Relaxed crystal structures

Re4CN (P-6m2), relaxed in r2SCAN:
{"group": "P-6m2", "cell": {"a": 2.849, "c": 9.791}, "sites": [["C", "1c", "1/3", "2/3", 0], ["Re", "2i", "2/3", "1/3", 0.1416], ["Re", "2h", "1/3", "2/3", 0.3559], ["N", "1f", "2/3", "1/3", 0.5]]}

W3ReC4 (P-6m2), relaxed in r2SCAN:
{"group": "P-6m2", "cell": {"a": 5.807, "c": 2.817}, "sites": [["Re", "1a", 0, 0, 0], ["W", "3j", 0.5004, 0.4996, 0], ["C", "3k", 0.1658, 0.8342, 0.5], ["C", "1f", "2/3", "1/3", 0.5]]}

Mo3ReC4 (P-6m2), relaxed in r2SCAN:
{"group": "P-6m2", "cell": {"a": 5.799, "c": 2.807}, "sites": [["Re", "1a", 0, 0, 0], ["Mo", "3j", 0.5007, 0.4993, 0], ["C", "3k", 0.1646, 0.8354, 0.5], ["C", "1f", "2/3", "1/3", 0.5]]}

W3MoReC5 (Pm), relaxed in r2SCAN:
{"group": "Pm", "cell": {"a": 5.027, "b": 2.818, "c": 7.686, "beta": 109.08}, "sites": [["Re", "1a", 0, 0, 0], ["Mo", "1a", 0.5998, 0, 0.1984], ["W", "1a", 0.2021, 0, 0.3981], ["W", "1a", 0.8025, 0, 0.6004], ["W", "1a", 0.4007, 0, 0.8015], ["C", "1b", 0.3287, 0.5, -0.0009], ["C", "1b", 0.9353, 0.5, 0.1978], ["C", "1b", 0.5357, 0.5, 0.4004], ["C", "1b", 0.1361, 0.5, 0.5998], ["C", "1b", 0.735, 0.5, 0.8015]]}

W2MoReC4 (Amm2), relaxed in r2SCAN:
{"group": "Amm2", "cell": {"a": 2.813, "b": 5.808, "c": 10.049}, "sites": [["Re", "2a", 0, 0, 0], ["Mo", "2a", 0, 0, 0.5009], ["W", "4d", 0, 0.251, 0.2503], ["C", "2b", 0.5, 0, 0.1662], ["C", "2b", 0.5, 0, 0.6679], ["C", "4e", 0.5, 0.2526, 0.4174]]}

W2MoReC4 (Amm2), relaxed in PBEsol:
{"group": "Amm2", "cell": {"a": 2.805, "b": 5.778, "c": 9.997}, "sites": [["Re", "2a", 0, 0, 0], ["Mo", "2a", 0, 0, 0.5008], ["W", "4d", 0, 0.2509, 0.2503], ["C", "2b", 0.5, 0, 0.166], ["C", "2b", 0.5, 0, 0.6675], ["C", "4e", 0.5, 0.2523, 0.4175]]}

TaW3C4 (P-6m2), relaxed in r2SCAN:
{"group": "P-6m2", "cell": {"a": 5.884, "c": 2.846}, "sites": [["Ta", "1a", 0, 0, 0], ["W", "3j", 0.4996, 0.5004, 0], ["C", "3k", 0.1701, 0.8299, 0.5], ["C", "1f", "2/3", "1/3", 0.5]]}

W5Mo4Re3C12 (Amm2), relaxed in r2SCAN:
{"group": "Amm2", "cell": {"a": 2.812, "b": 17.415, "c": 10.051}, "sites": [["Re", "2a", 0, 0, 0], ["Re", "4d", 0, 0.3335, -0.0001], ["W", "2a", 0, 0, 0.5002], ["Mo", "4d", 0, 0.3333, 0.5008], ["Mo", "4d", 0, 0.0835, 0.2494], ["W", "4d", 0, 0.2495, 0.25], ["W", "4d", 0, 0.4169, 0.2503], ["C", "2b", 0.5, 0, 0.1642], ["C", "4e", 0.5, 0.3332, 0.1661], ["C", "2b", 0.5, 0, 0.6666], ["C", "4e", 0.5, 0.3329, 0.6672], ["C", "4e", 0.5, 0.0838, 0.4178], ["C", "4e", 0.5, 0.249, 0.417], ["C", "4e", 0.5, 0.4175, 0.4172]]}

W5Mo4Re3C12 (P-6), relaxed in r2SCAN:
{"group": "P-6", "cell": {"a": 5.024, "c": 11.256}, "sites": [["Re", "1a", 0, 0, 0], ["Mo", "2g", 0, 0, 0.2496], ["W", "1b", 0, 0, 0.5], ["Mo", "1c", "1/3", "2/3", 0], ["Re", "2h", "1/3", "2/3", 0.2495], ["Mo", "1d", "1/3", "2/3", 0.5], ["W", "1e", "2/3", "1/3", 0], ["W", "2i", "2/3", "1/3", 0.2495], ["W", "1f", "2/3", "1/3", 0.5], ["C", "6l", 0.3336, -0.0001, 0.1245], ["C", "6l", 0.3338, 0, 0.3735]]}

W5Mo4Re3C12 (P4/mmm), relaxed in r2SCAN:
{"group": "P4/mmm", "cell": {"a": 4.154, "c": 16.844}, "sites": [["Re", "1c", 0.5, 0.5, 0], ["Re", "2h", 0.5, 0.5, 0.2513], ["W", "1d", 0.5, 0.5, 0.5], ["Mo", "4i", 0, 0.5, 0.1236], ["W", "4i", 0, 0.5, 0.3767], ["C", "2g", 0, 0, 0.1338], ["C", "2g", 0, 0, 0.3664], ["C", "2f", 0, 0.5, 0], ["C", "4i", 0, 0.5, 0.2491], ["C", "2e", 0, 0.5, 0.5]]}
